Relaxed surfaces of BeZnTe2 (I-42d)

Miller indices refer to the conventional cell with roughly a = 5.9 Å, c = 11.7 Å. A slab's termination, or an adsorbate's site, needn't be the most stable one. Unless it was free, the lattice is the bulk crystal's, which may come from another functional.

A (102) slab (10 Be, 20 Te and 10 Zn atoms), relaxed in r2SCAN+rVV10:
40
Lattice="5.8718 0 0 0 16.532 0 0 0 22.7408" pbc="T T F"
Te 1.498 4.326 6.952
Te 1.278 0.015 7.065
Te 1.615 8.285 7.068
Te 1.399 12.243 7.186
Zn 2.6 2.128 7.688
Be 2.632 6.256 7.739
Zn 2.604 14.446 7.725
Be 2.634 10.306 7.78
Zn 0.162 4.149 9.215
Zn 0.138 8.268 9.248
Te 4.495 10.422 9.24
Be 0.124 16.529 9.22
Te 4.376 6.204 9.348
Be 0.094 12.384 9.251
Te 4.664 14.461 9.274
Te 4.54 1.976 9.379
Te 1.553 0.098 11.247
Be 3.055 2.054 11.332
Zn 3.022 14.448 11.33
Te 1.716 4.114 11.37
Be 3.055 6.174 11.409
Zn 3.022 10.311 11.411
Te 1.383 12.38 11.37
Te 1.553 8.13 11.494
Te 4.376 2.024 13.393
Te 4.54 6.252 13.362
Zn 0.162 4.079 13.526
Be 0.124 8.231 13.521
Te 4.664 10.299 13.467
Be 0.094 12.376 13.49
Te 4.495 14.338 13.501
Zn 0.138 16.491 13.493
Be 2.632 1.972 15.001
Zn 2.604 10.314 15.016
Be 2.634 14.454 14.961
Zn 2.6 6.1 15.053
Te 1.399 12.517 15.555
Te 1.278 8.212 15.676
Te 1.615 16.475 15.673
Te 1.498 3.902 15.789

A (102) slab with CO added as an adsorbate (20 Be, 1 C, 1 O, 40 Te and 20 Zn atoms), relaxed in r2SCAN+rVV10 with the first 46 atoms held:
82
Lattice="11.7435 0 0 0 16.532 0 0 0 22.7408" pbc="T T F"
Te 1.498 4.326 5.702
Te 7.37 4.326 5.702
Te 1.278 0.015 5.815
Te 7.15 0.015 5.815
Te 1.615 8.285 5.818
Te 7.487 8.285 5.818
Te 1.399 12.243 5.936
Te 7.271 12.243 5.936
Zn 2.6 2.128 6.438
Zn 8.472 2.128 6.438
Be 2.632 6.256 6.489
Be 8.504 6.256 6.489
Be 2.634 10.306 6.53
Be 8.506 10.306 6.53
Zn 2.604 14.446 6.475
Zn 8.476 14.446 6.475
Zn 0.162 4.149 7.965
Zn 6.034 4.149 7.965
Zn 0.138 8.268 7.998
Zn 6.01 8.268 7.998
Te 4.495 10.422 7.99
Te 10.367 10.422 7.99
Be 0.094 12.384 8.001
Be 5.966 12.384 8.001
Te 4.664 14.461 8.024
Te 10.535 14.461 8.024
Be 0.124 16.529 7.97
Be 5.995 16.529 7.97
Te 4.54 1.976 8.129
Te 10.412 1.976 8.129
Te 4.376 6.204 8.098
Te 10.248 6.204 8.098
Te 1.553 0.098 9.997
Te 7.424 0.098 9.997
Be 3.055 2.054 10.082
Be 8.927 2.054 10.082
Te 1.716 4.114 10.12
Te 7.587 4.114 10.12
Te 1.383 12.38 10.12
Te 7.255 12.38 10.12
Zn 3.022 14.448 10.08
Zn 8.894 14.448 10.08
Be 3.055 6.174 10.159
Be 8.927 6.174 10.159
Zn 3.022 10.311 10.161
Zn 8.894 10.311 10.161
Te 1.553 8.131 10.243
Te 7.424 8.13 10.244
Te 4.367 2.024 12.128
Te 10.251 2.024 12.141
Te 4.537 6.248 12.116
Te 10.417 6.247 12.108
Te 4.664 10.299 12.215
Te 10.534 10.298 12.214
Be 0.091 12.376 12.237
Be 5.963 12.379 12.238
Te 10.369 14.34 12.25
Zn 0.149 16.498 12.238
Zn 6.004 16.503 12.232
Zn 0.177 4.069 12.278
Zn 6.028 4.065 12.265
Be 0.121 8.23 12.266
Be 5.992 8.228 12.268
Te 4.492 14.341 12.256
Be 8.506 1.973 13.744
Be 2.633 14.449 13.724
Be 8.505 14.452 13.703
Zn 2.599 6.108 13.814
Zn 8.473 6.107 13.79
Zn 2.6 10.316 13.754
Zn 8.472 10.315 13.757
Be 2.879 1.974 14.03
Te 1.394 12.512 14.301
Te 7.271 12.517 14.302
Te 1.273 8.22 14.421
Te 7.149 8.213 14.422
Te 1.596 16.46 14.42
Te 7.487 16.476 14.414
Te 1.485 3.922 14.543
Te 7.374 3.905 14.528
C 3.902 1.936 15.431
O 4.488 1.895 16.395

A (102) slab with CO added as an adsorbate (20 Be, 1 C, 1 O, 40 Te and 20 Zn atoms), relaxed in r2SCAN+rVV10 with the first 46 atoms held:
82
Lattice="11.7435 0 0 0 16.532 0 0 0 22.7408" pbc="T T F"
Te 1.498 4.326 5.702
Te 7.37 4.326 5.702
Te 1.278 0.015 5.815
Te 7.15 0.015 5.815
Te 1.615 8.285 5.818
Te 7.487 8.285 5.818
Te 1.399 12.243 5.936
Te 7.271 12.243 5.936
Zn 2.6 2.128 6.438
Zn 8.472 2.128 6.438
Be 2.632 6.256 6.489
Be 8.504 6.256 6.489
Be 2.634 10.306 6.53
Be 8.506 10.306 6.53
Zn 2.604 14.446 6.475
Zn 8.476 14.446 6.475
Zn 0.162 4.149 7.965
Zn 6.034 4.149 7.965
Zn 0.138 8.268 7.998
Zn 6.01 8.268 7.998
Te 4.495 10.422 7.99
Te 10.367 10.422 7.99
Be 0.094 12.384 8.001
Be 5.966 12.384 8.001
Te 4.664 14.461 8.024
Te 10.535 14.461 8.024
Be 0.124 16.529 7.97
Be 5.995 16.529 7.97
Te 4.54 1.976 8.129
Te 10.412 1.976 8.129
Te 4.376 6.204 8.098
Te 10.248 6.204 8.098
Te 1.553 0.098 9.997
Te 7.424 0.098 9.997
Be 3.055 2.054 10.082
Be 8.927 2.054 10.082
Te 1.716 4.114 10.12
Te 7.587 4.114 10.12
Te 1.383 12.38 10.12
Te 7.255 12.38 10.12
Zn 3.022 14.448 10.08
Zn 8.894 14.448 10.08
Be 3.055 6.174 10.159
Be 8.927 6.174 10.159
Zn 3.022 10.311 10.161
Zn 8.894 10.311 10.161
Te 1.555 8.13 10.241
Te 7.427 8.132 10.241
Te 4.375 2.026 12.144
Te 10.248 2.031 12.146
Te 4.526 6.256 12.097
Te 10.416 6.25 12.11
Te 4.663 10.296 12.216
Te 10.54 10.289 12.22
Be 0.093 12.372 12.238
Be 5.964 12.373 12.235
Te 4.495 14.337 12.25
Zn 0.131 16.494 12.238
Zn 6.006 16.493 12.238
Zn 0.177 4.087 12.277
Zn 6.021 4.092 12.26
Be 0.139 8.218 12.268
Be 5.987 8.22 12.254
Te 10.365 14.335 12.25
Be 8.496 1.969 13.744
Be 2.631 14.458 13.705
Be 8.504 14.453 13.707
Be 2.632 1.977 13.755
Zn 8.471 6.098 13.79
Zn 2.601 10.314 13.766
Zn 8.473 10.316 13.756
Zn 2.833 6.123 14.059
Te 1.401 12.52 14.3
Te 7.269 12.515 14.301
Te 1.296 8.2 14.411
Te 7.142 8.208 14.412
Te 1.613 16.478 14.417
Te 7.483 16.472 14.42
Te 1.512 3.917 14.525
Te 7.359 3.904 14.527
C 4.029 6.171 15.816
O 4.463 6.142 16.854

A (102) slab with CO added as an adsorbate (20 Be, 1 C, 1 O, 40 Te and 20 Zn atoms), relaxed in r2SCAN+rVV10 with the first 46 atoms held:
82
Lattice="11.7435 0 0 0 16.532 0 0 0 22.7408" pbc="T T F"
Te 1.498 4.326 5.702
Te 7.37 4.326 5.702
Te 1.278 0.015 5.815
Te 7.15 0.015 5.815
Te 1.615 8.285 5.818
Te 7.487 8.285 5.818
Te 1.399 12.243 5.936
Te 7.271 12.243 5.936
Zn 2.6 2.128 6.438
Zn 8.472 2.128 6.438
Be 2.632 6.256 6.489
Be 8.504 6.256 6.489
Be 2.634 10.306 6.53
Be 8.506 10.306 6.53
Zn 2.604 14.446 6.475
Zn 8.476 14.446 6.475
Zn 0.162 4.149 7.965
Zn 6.034 4.149 7.965
Zn 0.138 8.268 7.998
Zn 6.01 8.268 7.998
Te 4.495 10.422 7.99
Te 10.367 10.422 7.99
Be 0.094 12.384 8.001
Be 5.966 12.384 8.001
Te 4.664 14.461 8.024
Te 10.535 14.461 8.024
Be 0.124 16.529 7.97
Be 5.995 16.529 7.97
Te 4.54 1.976 8.129
Te 10.412 1.976 8.129
Te 4.376 6.204 8.098
Te 10.248 6.204 8.098
Te 1.553 0.098 9.997
Te 7.424 0.098 9.997
Be 3.055 2.054 10.082
Be 8.927 2.054 10.082
Te 1.716 4.114 10.12
Te 7.587 4.114 10.12
Te 1.383 12.38 10.12
Te 7.255 12.38 10.12
Zn 3.022 14.448 10.08
Zn 8.894 14.448 10.08
Be 3.055 6.174 10.159
Be 8.927 6.174 10.159
Zn 3.022 10.311 10.161
Zn 8.894 10.311 10.161
Te 1.553 8.13 10.244
Te 7.424 8.131 10.245
Te 4.373 2.017 12.148
Te 10.249 2.02 12.143
Te 4.542 6.25 12.109
Te 10.41 6.252 12.109
Te 4.661 10.301 12.222
Te 10.542 10.304 12.218
Be 0.111 12.385 12.242
Be 5.965 12.386 12.235
Te 4.484 14.332 12.228
Zn 0.152 16.487 12.241
Zn 6.005 16.474 12.234
Zn 0.157 4.078 12.272
Zn 6.03 4.072 12.273
Be 0.123 8.231 12.27
Be 5.992 8.233 12.27
Te 10.374 14.34 12.25
Be 8.501 1.973 13.746
Be 8.511 14.454 13.705
Be 2.632 1.976 13.765
Zn 2.599 6.096 13.794
Zn 8.471 6.098 13.799
Zn 2.603 10.304 13.779
Zn 8.479 10.307 13.759
Be 2.854 14.43 14.019
Te 1.391 12.497 14.313
Te 7.278 12.515 14.297
Te 1.275 8.201 14.424
Te 7.15 8.211 14.423
Te 1.593 16.492 14.429
Te 7.486 16.471 14.417
Te 1.491 3.906 14.536
Te 7.368 3.901 14.536
C 3.816 14.395 15.462
O 4.399 14.397 16.429

A (102) slab (20 Be, 40 Te and 20 Zn atoms), relaxed in r2SCAN+rVV10 with the first 46 atoms held:
80
Lattice="11.7435 0 0 0 16.532 0 0 0 22.7408" pbc="T T F"
Te 1.498 4.326 5.702
Te 7.37 4.326 5.702
Te 1.278 0.015 5.815
Te 7.15 0.015 5.815
Te 1.615 8.285 5.818
Te 7.487 8.285 5.818
Te 1.399 12.243 5.936
Te 7.271 12.243 5.936
Zn 2.6 2.128 6.438
Zn 8.472 2.128 6.438
Be 2.632 6.256 6.489
Be 8.504 6.256 6.489
Be 2.634 10.306 6.53
Be 8.506 10.306 6.53
Zn 2.604 14.446 6.475
Zn 8.476 14.446 6.475
Zn 0.162 4.149 7.965
Zn 6.034 4.149 7.965
Zn 0.138 8.268 7.998
Zn 6.01 8.268 7.998
Te 4.495 10.422 7.99
Te 10.367 10.422 7.99
Be 0.094 12.384 8.001
Be 5.966 12.384 8.001
Te 4.664 14.461 8.024
Te 10.535 14.461 8.024
Be 0.124 16.529 7.97
Be 5.995 16.529 7.97
Te 4.54 1.976 8.129
Te 10.412 1.976 8.129
Te 4.376 6.204 8.098
Te 10.248 6.204 8.098
Te 1.553 0.098 9.997
Te 7.424 0.098 9.997
Be 3.055 2.054 10.082
Be 8.927 2.054 10.082
Te 1.716 4.114 10.12
Te 7.587 4.114 10.12
Te 1.383 12.38 10.12
Te 7.255 12.38 10.12
Zn 3.022 14.448 10.08
Zn 8.894 14.448 10.08
Be 3.055 6.174 10.159
Be 8.927 6.174 10.159
Zn 3.022 10.311 10.161
Zn 8.894 10.311 10.161
Te 1.553 8.131 10.243
Te 7.425 8.13 10.243
Te 4.375 2.024 12.141
Te 10.247 2.024 12.142
Te 4.54 6.251 12.109
Te 10.412 6.252 12.11
Te 4.665 10.299 12.215
Te 10.535 10.299 12.216
Be 0.093 12.375 12.239
Be 5.965 12.376 12.239
Te 4.494 14.338 12.25
Zn 0.137 16.492 12.24
Zn 6.009 16.492 12.24
Zn 0.161 4.078 12.272
Zn 6.033 4.077 12.272
Be 0.122 8.231 12.269
Be 5.994 8.23 12.269
Te 10.367 14.338 12.25
Be 2.632 1.972 13.747
Be 8.502 1.972 13.75
Be 2.633 14.456 13.709
Be 8.505 14.454 13.709
Zn 2.601 6.099 13.8
Zn 8.472 6.1 13.8
Zn 2.604 10.314 13.762
Zn 8.474 10.313 13.762
Te 1.401 12.516 14.301
Te 7.271 12.517 14.301
Te 1.278 8.212 14.42
Te 7.149 8.212 14.421
Te 1.615 16.477 14.419
Te 7.486 16.475 14.42
Te 1.499 3.9 14.533
Te 7.369 3.902 14.535

A (102) slab (20 Be, 40 Te and 20 Zn atoms), relaxed in HSE06+D4 with the first 46 atoms held:
80
Lattice="11.7435 0 0 0 16.532 0 0 0 22.7408" pbc="T T F"
Te 1.498 4.326 5.702
Te 7.37 4.326 5.702
Te 1.278 0.015 5.815
Te 7.15 0.015 5.815
Te 1.615 8.285 5.818
Te 7.487 8.285 5.818
Te 1.399 12.243 5.936
Te 7.271 12.243 5.936
Zn 2.6 2.128 6.438
Zn 8.472 2.128 6.438
Be 2.632 6.256 6.489
Be 8.504 6.256 6.489
Be 2.634 10.306 6.53
Be 8.506 10.306 6.53
Zn 2.604 14.446 6.475
Zn 8.476 14.446 6.475
Zn 0.162 4.149 7.965
Zn 6.034 4.149 7.965
Zn 0.138 8.268 7.998
Zn 6.01 8.268 7.998
Te 4.495 10.422 7.99
Te 10.367 10.422 7.99
Be 0.094 12.384 8.001
Be 5.966 12.384 8.001
Te 4.664 14.461 8.024
Te 10.535 14.461 8.024
Be 0.124 16.529 7.97
Be 5.995 16.529 7.97
Te 4.54 1.976 8.129
Te 10.412 1.976 8.129
Te 4.376 6.204 8.098
Te 10.248 6.204 8.098
Te 1.553 0.098 9.997
Te 7.424 0.098 9.997
Be 3.055 2.054 10.082
Be 8.927 2.054 10.082
Te 1.716 4.114 10.12
Te 7.587 4.114 10.12
Te 1.383 12.38 10.12
Te 7.255 12.38 10.12
Zn 3.022 14.448 10.08
Zn 8.894 14.448 10.08
Be 3.055 6.174 10.159
Be 8.927 6.174 10.159
Zn 3.022 10.311 10.161
Zn 8.894 10.311 10.161
Te 1.565 8.117 10.235
Te 7.436 8.117 10.235
Te 4.366 2.012 12.112
Te 10.237 2.012 12.112
Te 4.547 6.261 12.071
Te 10.419 6.261 12.071
Zn 0.143 4.07 12.25
Zn 6.015 4.07 12.25
Be 0.129 8.221 12.222
Be 6 8.221 12.222
Te 4.695 10.286 12.187
Te 10.566 10.286 12.187
Be 0.096 12.361 12.204
Be 5.968 12.361 12.204
Te 4.508 14.309 12.234
Te 10.379 14.309 12.234
Zn 0.127 16.477 12.223
Zn 5.999 16.477 12.223
Be 2.631 1.957 13.703
Be 8.503 1.957 13.703
Zn 2.617 10.3 13.721
Zn 8.489 10.3 13.721
Be 2.642 14.441 13.658
Be 8.514 14.441 13.658
Zn 2.606 6.083 13.762
Zn 8.477 6.083 13.762
Te 1.408 12.515 14.237
Te 7.279 12.515 14.237
Te 1.266 8.199 14.361
Te 7.137 8.199 14.361
Te 1.646 16.458 14.375
Te 7.518 16.458 14.375
Te 1.506 3.872 14.495
Te 7.378 3.872 14.495

A (102) slab with CO added as an adsorbate (20 Be, 1 C, 1 O, 40 Te and 20 Zn atoms), relaxed in HSE06+D4 with the first 46 atoms held:
82
Lattice="11.7435 0 0 0 16.532 0 0 0 22.7408" pbc="T T F"
Te 1.498 4.326 5.702
Te 7.37 4.326 5.702
Te 1.278 0.015 5.815
Te 7.15 0.015 5.815
Te 1.615 8.285 5.818
Te 7.487 8.285 5.818
Te 1.399 12.243 5.936
Te 7.271 12.243 5.936
Zn 2.6 2.128 6.438
Zn 8.472 2.128 6.438
Be 2.632 6.256 6.489
Be 8.504 6.256 6.489
Be 2.634 10.306 6.53
Be 8.506 10.306 6.53
Zn 2.604 14.446 6.475
Zn 8.476 14.446 6.475
Zn 0.162 4.149 7.965
Zn 6.034 4.149 7.965
Zn 0.138 8.268 7.998
Zn 6.01 8.268 7.998
Te 4.495 10.422 7.99
Te 10.367 10.422 7.99
Be 0.094 12.384 8.001
Be 5.966 12.384 8.001
Te 4.664 14.461 8.024
Te 10.535 14.461 8.024
Be 0.124 16.529 7.97
Be 5.995 16.529 7.97
Te 4.54 1.976 8.129
Te 10.412 1.976 8.129
Te 4.376 6.204 8.098
Te 10.248 6.204 8.098
Te 1.553 0.098 9.997
Te 7.424 0.098 9.997
Be 3.055 2.054 10.082
Be 8.927 2.054 10.082
Te 1.716 4.114 10.12
Te 7.587 4.114 10.12
Te 1.383 12.38 10.12
Te 7.255 12.38 10.12
Zn 3.022 14.448 10.08
Zn 8.894 14.448 10.08
Be 3.055 6.174 10.159
Be 8.927 6.174 10.159
Zn 3.022 10.311 10.161
Zn 8.894 10.311 10.161
Te 1.564 8.117 10.236
Te 7.434 8.117 10.237
Te 4.354 2.014 12.102
Te 10.241 2.015 12.111
Te 4.546 6.257 12.075
Te 10.426 6.257 12.068
Zn 6.012 4.057 12.241
Be 0.127 8.224 12.224
Be 5.998 8.222 12.225
Te 4.695 10.291 12.185
Te 10.564 10.289 12.185
Be 0.093 12.364 12.204
Be 5.966 12.368 12.206
Te 4.504 14.317 12.24
Te 10.379 14.314 12.234
Zn 0.137 16.485 12.221
Zn 5.994 16.492 12.214
Zn 0.162 4.062 12.256
Be 8.507 1.957 13.7
Zn 2.619 10.306 13.719
Zn 8.491 10.306 13.723
Be 2.642 14.44 13.676
Be 8.513 14.442 13.656
Zn 2.613 6.096 13.782
Zn 8.484 6.097 13.756
Be 2.876 1.96 13.987
Te 1.402 12.514 14.239
Te 7.278 12.519 14.24
Te 1.265 8.21 14.362
Te 7.139 8.205 14.363
Te 1.626 16.447 14.373
Te 7.514 16.462 14.371
Te 1.502 3.893 14.502
Te 7.389 3.88 14.486
C 3.938 1.912 15.372
O 4.56 1.861 16.303

A (102) slab with CO added as an adsorbate (20 Be, 1 C, 1 O, 40 Te and 20 Zn atoms), relaxed in HSE06+D4 with the first 46 atoms held:
82
Lattice="11.7435 0 0 0 16.532 0 0 0 22.7408" pbc="T T F"
Te 1.498 4.326 5.702
Te 7.37 4.326 5.702
Te 1.278 0.015 5.815
Te 7.15 0.015 5.815
Te 1.615 8.285 5.818
Te 7.487 8.285 5.818
Te 1.399 12.243 5.936
Te 7.271 12.243 5.936
Zn 2.6 2.128 6.438
Zn 8.472 2.128 6.438
Be 2.632 6.256 6.489
Be 8.504 6.256 6.489
Be 2.634 10.306 6.53
Be 8.506 10.306 6.53
Zn 2.604 14.446 6.475
Zn 8.476 14.446 6.475
Zn 0.162 4.149 7.965
Zn 6.034 4.149 7.965
Zn 0.138 8.268 7.998
Zn 6.01 8.268 7.998
Te 4.495 10.422 7.99
Te 10.367 10.422 7.99
Be 0.094 12.384 8.001
Be 5.966 12.384 8.001
Te 4.664 14.461 8.024
Te 10.535 14.461 8.024
Be 0.124 16.529 7.97
Be 5.995 16.529 7.97
Te 4.54 1.976 8.129
Te 10.412 1.976 8.129
Te 4.376 6.204 8.098
Te 10.248 6.204 8.098
Te 1.553 0.098 9.997
Te 7.424 0.098 9.997
Be 3.055 2.054 10.082
Be 8.927 2.054 10.082
Te 1.716 4.114 10.12
Te 7.587 4.114 10.12
Te 1.383 12.38 10.12
Te 7.255 12.38 10.12
Zn 3.022 14.448 10.08
Zn 8.894 14.448 10.08
Be 3.055 6.174 10.159
Be 8.927 6.174 10.159
Zn 3.022 10.311 10.161
Zn 8.894 10.311 10.161
Te 1.563 8.117 10.237
Te 7.434 8.117 10.237
Te 4.363 2.007 12.119
Te 10.238 2.009 12.113
Te 4.55 6.26 12.069
Te 10.419 6.262 12.069
Zn 0.142 4.069 12.248
Zn 6.014 4.064 12.248
Be 0.128 8.224 12.226
Be 5.998 8.227 12.226
Te 4.692 10.294 12.191
Te 10.572 10.294 12.187
Be 0.111 12.373 12.208
Be 5.967 12.376 12.202
Te 4.493 14.307 12.212
Te 10.385 14.315 12.234
Zn 0.143 16.476 12.225
Zn 5.994 16.462 12.217
Be 2.632 1.957 13.721
Be 8.501 1.955 13.703
Zn 2.619 10.294 13.738
Zn 8.496 10.296 13.72
Be 8.52 14.445 13.657
Zn 2.609 6.084 13.758
Zn 8.481 6.086 13.763
Be 2.86 14.42 13.973
Te 1.403 12.502 14.246
Te 7.289 12.516 14.232
Te 1.266 8.193 14.363
Te 7.14 8.202 14.363
Te 1.624 16.473 14.386
Te 7.51 16.455 14.374
Te 1.506 3.878 14.494
Te 7.381 3.874 14.494
C 3.835 14.346 15.419
O 4.442 14.308 16.362
